Relaxed structures from a DFT study of CCCCC adsorbed on Al-terminated RuAl(100)

They can include metastable forms and reference structures, such as a clean host or a free molecule. Learned potentials proposed many of the starting structures, and made any amorphous part.

A slab (Al48C5Ru36), relaxed in rev-vdW-DF2 with the first 48 atoms held:
89
Lattice="10.7907 0 0 -4.1503 9.9606 0 0 0 25" pbc="T T F"
Al 0 0 6
Al 4.15 0.83 6
Al 8.3 1.66 6
Al 1.66 2.49 6
Al 5.81 3.32 6
Al -0.83 4.15 6
Al 3.32 4.98 6
Al 7.471 5.81 6
Al 0.83 6.64 6
Al 4.98 7.471 6
Al -1.66 8.3 6
Al 2.49 9.131 6
Ru 2.075 0.415 7.496
Ru 6.225 1.245 7.496
Ru -0.415 2.075 7.496
Ru 3.735 2.905 7.496
Ru 7.886 3.735 7.496
Ru 1.245 4.565 7.496
Ru 5.395 5.395 7.496
Ru -1.245 6.225 7.496
Ru 2.905 7.056 7.496
Ru 7.055 7.886 7.496
Ru 0.415 8.716 7.496
Ru 4.565 9.546 7.496
Al 0 0 8.993
Al 4.15 0.83 8.993
Al 8.3 1.66 8.993
Al 1.66 2.49 8.993
Al 5.81 3.32 8.993
Al -0.83 4.15 8.993
Al 3.32 4.98 8.993
Al 7.471 5.81 8.993
Al 0.83 6.64 8.993
Al 4.98 7.471 8.993
Al -1.66 8.3 8.993
Al 2.49 9.131 8.993
Ru 2.075 0.415 10.489
Ru 6.225 1.245 10.489
Ru -0.415 2.075 10.489
Ru 3.735 2.905 10.489
Ru 7.886 3.735 10.489
Ru 1.245 4.565 10.489
Ru 5.395 5.395 10.489
Ru -1.245 6.225 10.489
Ru 2.905 7.056 10.489
Ru 7.055 7.886 10.489
Ru 0.415 8.716 10.489
Ru 4.565 9.546 10.489
Al 4.161 0.841 11.986
Al 8.27 1.64 11.981
Al 1.685 2.496 11.958
Al 5.793 3.307 11.96
Al -0.826 4.18 11.978
Al 3.31 4.973 11.973
Al 7.474 5.84 11.967
Al 0.825 6.619 11.966
Al 4.987 7.486 11.978
Al -1.669 8.277 11.99
Al 2.514 9.144 11.97
Al 6.643 9.931 11.978
Ru -0.41 2.067 13.441
Ru 7.872 3.744 13.423
Ru 0.429 8.704 13.432
Ru 2.08 0.401 13.532
Ru 3.75 2.883 13.53
Ru 1.202 4.564 13.548
Ru 5.389 5.399 13.517
Ru 2.911 7.052 13.527
Ru 6.221 1.246 13.603
Ru -1.245 6.197 13.609
Ru 7.08 7.898 13.559
Ru 4.567 9.59 13.567
Al 1.681 2.534 14.726
Al 5.829 3.342 14.792
Al 3.305 4.953 14.777
Al 7.454 5.79 14.792
Al 0.837 6.669 14.796
Al 4.997 7.494 14.783
Al 2.473 9.116 14.793
Al 4.167 0.781 14.918
Al 8.302 1.75 14.909
Al -1.599 8.273 14.897
Al 6.601 9.936 14.869
Al -0.913 4.082 14.953
C 2.691 0.002 16.051
C 9.487 2.676 16.406
C 1.596 0.449 16.632
C -0.488 1.791 16.859
C 0.379 0.786 16.978

A slab (Al48C5Ru36), relaxed in rev-vdW-DF2 with the first 48 atoms held:
89
Lattice="10.7907 0 0 -4.1503 9.9606 0 0 0 25" pbc="T T F"
Al 0 0 6
Al 4.15 0.83 6
Al 8.3 1.66 6
Al 1.66 2.49 6
Al 5.81 3.32 6
Al -0.83 4.15 6
Al 3.32 4.98 6
Al 7.471 5.81 6
Al 0.83 6.64 6
Al 4.98 7.471 6
Al -1.66 8.3 6
Al 2.49 9.131 6
Ru 2.075 0.415 7.496
Ru 6.225 1.245 7.496
Ru -0.415 2.075 7.496
Ru 3.735 2.905 7.496
Ru 7.886 3.735 7.496
Ru 1.245 4.565 7.496
Ru 5.395 5.395 7.496
Ru -1.245 6.225 7.496
Ru 2.905 7.056 7.496
Ru 7.055 7.886 7.496
Ru 0.415 8.716 7.496
Ru 4.565 9.546 7.496
Al 0 0 8.993
Al 4.15 0.83 8.993
Al 8.3 1.66 8.993
Al 1.66 2.49 8.993
Al 5.81 3.32 8.993
Al -0.83 4.15 8.993
Al 3.32 4.98 8.993
Al 7.471 5.81 8.993
Al 0.83 6.64 8.993
Al 4.98 7.471 8.993
Al -1.66 8.3 8.993
Al 2.49 9.131 8.993
Ru 2.075 0.415 10.489
Ru 6.225 1.245 10.489
Ru -0.415 2.075 10.489
Ru 3.735 2.905 10.489
Ru 7.886 3.735 10.489
Ru 1.245 4.565 10.489
Ru 5.395 5.395 10.489
Ru -1.245 6.225 10.489
Ru 2.905 7.056 10.489
Ru 7.055 7.886 10.489
Ru 0.415 8.716 10.489
Ru 4.565 9.546 10.489
Al 10.723 0.008 11.97
Al 4.22 0.782 11.961
Al 8.3 1.66 12.012
Al 1.589 2.536 11.961
Al 5.88 3.312 11.97
Al -0.828 4.149 12.022
Al 3.286 5.041 11.97
Al 7.509 5.785 11.967
Al 0.83 6.641 12.012
Al 4.942 7.496 11.967
Al -1.626 8.241 11.97
Al 2.488 9.132 12.022
Ru 2.067 0.403 13.301
Ru 3.743 2.917 13.298
Ru 5.395 5.395 13.43
Ru 7.056 7.887 13.43
Ru 6.191 1.291 13.613
Ru -0.382 2.03 13.613
Ru 7.866 3.732 13.599
Ru 1.3 4.551 13.613
Ru -1.249 6.245 13.598
Ru 2.909 7.036 13.598
Ru 0.36 8.729 13.614
Ru 4.585 9.55 13.599
Al 4.048 0.897 14.819
Al 8.3 1.66 14.85
Al 1.761 2.422 14.818
Al -0.807 4.136 14.815
Al 7.43 5.837 14.779
Al 0.83 6.64 14.85
Al 5.021 7.444 14.779
Al 2.468 9.146 14.815
Al 5.713 3.395 14.968
Al 3.426 4.92 14.967
Al -1.766 8.361 14.968
Al -4.052 9.886 14.968
C 2.905 1.661 16.505
C 4.324 3.788 16.494
C -2.661 9.494 16.495
C 2.169 0.556 16.864
C 3.641 2.766 16.862

A slab (Al48C5Ru36), relaxed in rev-vdW-DF2 with the first 48 atoms held:
89
Lattice="10.7907 0 0 -4.1503 9.9606 0 0 0 25" pbc="T T F"
Al 0 0 6
Al 4.15 0.83 6
Al 8.3 1.66 6
Al 1.66 2.49 6
Al 5.81 3.32 6
Al -0.83 4.15 6
Al 3.32 4.98 6
Al 7.471 5.81 6
Al 0.83 6.64 6
Al 4.98 7.471 6
Al -1.66 8.3 6
Al 2.49 9.131 6
Ru 2.075 0.415 7.496
Ru 6.225 1.245 7.496
Ru -0.415 2.075 7.496
Ru 3.735 2.905 7.496
Ru 7.886 3.735 7.496
Ru 1.245 4.565 7.496
Ru 5.395 5.395 7.496
Ru -1.245 6.225 7.496
Ru 2.905 7.056 7.496
Ru 7.055 7.886 7.496
Ru 0.415 8.716 7.496
Ru 4.565 9.546 7.496
Al 0 0 8.993
Al 4.15 0.83 8.993
Al 8.3 1.66 8.993
Al 1.66 2.49 8.993
Al 5.81 3.32 8.993
Al -0.83 4.15 8.993
Al 3.32 4.98 8.993
Al 7.471 5.81 8.993
Al 0.83 6.64 8.993
Al 4.98 7.471 8.993
Al -1.66 8.3 8.993
Al 2.49 9.131 8.993
Ru 2.075 0.415 10.489
Ru 6.225 1.245 10.489
Ru -0.415 2.075 10.489
Ru 3.735 2.905 10.489
Ru 7.886 3.735 10.489
Ru 1.245 4.565 10.489
Ru 5.395 5.395 10.489
Ru -1.245 6.225 10.489
Ru 2.905 7.056 10.489
Ru 7.055 7.886 10.489
Ru 0.415 8.716 10.489
Ru 4.565 9.546 10.489
Al 4.169 0.848 11.99
Al 8.274 1.645 11.978
Al 1.688 2.499 11.977
Al 5.784 3.305 11.967
Al -0.823 4.187 11.98
Al 3.308 4.968 11.979
Al 7.476 5.832 11.96
Al 0.827 6.613 11.971
Al 4.983 7.483 11.973
Al -1.666 8.287 11.985
Al 2.509 9.143 11.967
Al 6.645 9.935 11.958
Ru -0.407 2.073 13.437
Ru 7.872 3.745 13.423
Ru 0.431 8.706 13.432
Ru 2.091 0.415 13.53
Ru 5.389 5.399 13.516
Ru 2.911 7.051 13.528
Ru 7.081 7.88 13.53
Ru 4.551 9.586 13.549
Ru 6.251 1.255 13.61
Ru 3.732 2.877 13.559
Ru 1.204 4.546 13.568
Ru -1.248 6.228 13.604
Al 6.61 9.928 14.727
Al 5.822 3.343 14.792
Al 3.304 4.956 14.784
Al 7.457 5.785 14.791
Al 0.837 6.662 14.794
Al 5 7.495 14.778
Al 2.467 9.113 14.796
Al 4.198 0.784 14.899
Al 1.663 2.532 14.867
Al -0.914 4.112 14.911
Al -1.61 8.303 14.917
Al 8.331 1.765 14.954
C 2.685 0.01 16.041
C 9.462 2.671 16.418
C 1.842 0.84 16.626
C -0.201 2.251 16.868
C 1.058 1.825 16.977

A slab (Al48C5Ru36), relaxed in rev-vdW-DF2 with the first 48 atoms held:
89
Lattice="10.7907 0 0 -4.1503 9.9606 0 0 0 25" pbc="T T F"
Al 0 0 6
Al 4.15 0.83 6
Al 8.3 1.66 6
Al 1.66 2.49 6
Al 5.81 3.32 6
Al -0.83 4.15 6
Al 3.32 4.98 6
Al 7.471 5.81 6
Al 0.83 6.64 6
Al 4.98 7.471 6
Al -1.66 8.3 6
Al 2.49 9.131 6
Ru 2.075 0.415 7.496
Ru 6.225 1.245 7.496
Ru -0.415 2.075 7.496
Ru 3.735 2.905 7.496
Ru 7.886 3.735 7.496
Ru 1.245 4.565 7.496
Ru 5.395 5.395 7.496
Ru -1.245 6.225 7.496
Ru 2.905 7.056 7.496
Ru 7.055 7.886 7.496
Ru 0.415 8.716 7.496
Ru 4.565 9.546 7.496
Al 0 0 8.993
Al 4.15 0.83 8.993
Al 8.3 1.66 8.993
Al 1.66 2.49 8.993
Al 5.81 3.32 8.993
Al -0.83 4.15 8.993
Al 3.32 4.98 8.993
Al 7.471 5.81 8.993
Al 0.83 6.64 8.993
Al 4.98 7.471 8.993
Al -1.66 8.3 8.993
Al 2.49 9.131 8.993
Ru 2.075 0.415 10.489
Ru 6.225 1.245 10.489
Ru -0.415 2.075 10.489
Ru 3.735 2.905 10.489
Ru 7.886 3.735 10.489
Ru 1.245 4.565 10.489
Ru 5.395 5.395 10.489
Ru -1.245 6.225 10.489
Ru 2.905 7.056 10.489
Ru 7.055 7.886 10.489
Ru 0.415 8.716 10.489
Ru 4.565 9.546 10.489
Al 4.147 0.835 11.981
Al 8.281 1.664 11.982
Al 1.682 2.489 11.962
Al 5.819 3.321 11.983
Al -0.838 4.175 11.965
Al 3.326 4.969 11.979
Al 7.465 5.799 11.988
Al 0.819 6.644 11.967
Al 4.987 7.476 11.98
Al -1.666 8.301 11.978
Al 2.493 9.132 11.974
Al -4.138 9.948 11.978
Ru -0.412 2.089 13.426
Ru 6.239 1.236 13.548
Ru 3.731 2.922 13.538
Ru 1.267 4.574 13.508
Ru 5.365 5.391 13.529
Ru -1.249 6.223 13.541
Ru 2.916 7.032 13.498
Ru 7.033 7.896 13.549
Ru 0.402 8.714 13.524
Ru 4.585 9.566 13.497
Ru 2.065 0.415 13.552
Ru 7.899 3.712 13.579
Al 4.157 0.848 14.792
Al 1.632 2.498 14.775
Al 5.8 3.324 14.806
Al -0.79 4.13 14.784
Al 7.437 5.814 14.79
Al 0.855 6.634 14.79
Al -1.679 8.293 14.805
Al 2.493 9.092 14.768
Al 0.009 0.057 14.905
Al 8.332 1.656 14.942
Al 4.96 7.445 14.876
Al 3.289 4.94 15.041
C 9.081 0.117 15.947
C 4.523 8.969 16.616
C 3.38 5.385 16.958
C 4.34 7.774 17.037
C 3.818 6.54 17.195

A slab (Al48C5Ru36), relaxed in rev-vdW-DF2 with the first 48 atoms held:
89
Lattice="10.7907 0 0 -4.1503 9.9606 0 0 0 25" pbc="T T F"
Al 0 0 6
Al 4.15 0.83 6
Al 8.3 1.66 6
Al 1.66 2.49 6
Al 5.81 3.32 6
Al -0.83 4.15 6
Al 3.32 4.98 6
Al 7.471 5.81 6
Al 0.83 6.64 6
Al 4.98 7.471 6
Al -1.66 8.3 6
Al 2.49 9.131 6
Ru 2.075 0.415 7.496
Ru 6.225 1.245 7.496
Ru -0.415 2.075 7.496
Ru 3.735 2.905 7.496
Ru 7.886 3.735 7.496
Ru 1.245 4.565 7.496
Ru 5.395 5.395 7.496
Ru -1.245 6.225 7.496
Ru 2.905 7.056 7.496
Ru 7.055 7.886 7.496
Ru 0.415 8.716 7.496
Ru 4.565 9.546 7.496
Al 0 0 8.993
Al 4.15 0.83 8.993
Al 8.3 1.66 8.993
Al 1.66 2.49 8.993
Al 5.81 3.32 8.993
Al -0.83 4.15 8.993
Al 3.32 4.98 8.993
Al 7.471 5.81 8.993
Al 0.83 6.64 8.993
Al 4.98 7.471 8.993
Al -1.66 8.3 8.993
Al 2.49 9.131 8.993
Ru 2.075 0.415 10.489
Ru 6.225 1.245 10.489
Ru -0.415 2.075 10.489
Ru 3.735 2.905 10.489
Ru 7.886 3.735 10.489
Ru 1.245 4.565 10.489
Ru 5.395 5.395 10.489
Ru -1.245 6.225 10.489
Ru 2.905 7.056 10.489
Ru 7.055 7.886 10.489
Ru 0.415 8.716 10.489
Ru 4.565 9.546 10.489
Al 4.147 0.856 11.958
Al 8.282 1.647 11.967
Al 1.666 2.504 11.985
Al 5.808 3.308 11.973
Al -0.827 4.178 11.971
Al 3.315 4.959 11.96
Al 7.482 5.823 11.979
Al 0.823 6.604 11.98
Al 5.008 7.486 11.967
Al -1.688 8.291 11.977
Al 2.517 9.146 11.978
Al 6.622 9.943 11.99
Ru -0.431 2.084 13.432
Ru 2.92 7.045 13.422
Ru 0.407 8.718 13.439
Ru 2.06 0.414 13.53
Ru 6.24 1.204 13.549
Ru 3.71 2.91 13.529
Ru 7.88 3.74 13.528
Ru 5.402 5.391 13.517
Ru 1.248 4.562 13.603
Ru -1.204 6.245 13.568
Ru 7.059 7.913 13.559
Ru 4.541 9.535 13.609
Al 4.182 0.865 14.727
Al 8.325 1.678 14.796
Al 5.791 3.296 14.777
Al -0.836 4.129 14.793
Al 3.334 5.006 14.791
Al 7.487 5.835 14.783
Al 4.969 7.448 14.792
Al 10.743 0.046 14.898
Al 1.61 2.487 14.917
Al 0.915 6.678 14.91
Al -1.664 8.257 14.868
Al 2.461 9.026 14.952
C 1.465 0.82 16.043
C 1.327 8.121 16.413
C -1.843 9.95 16.627
C 0.199 8.54 16.864
C -1.06 8.963 16.978
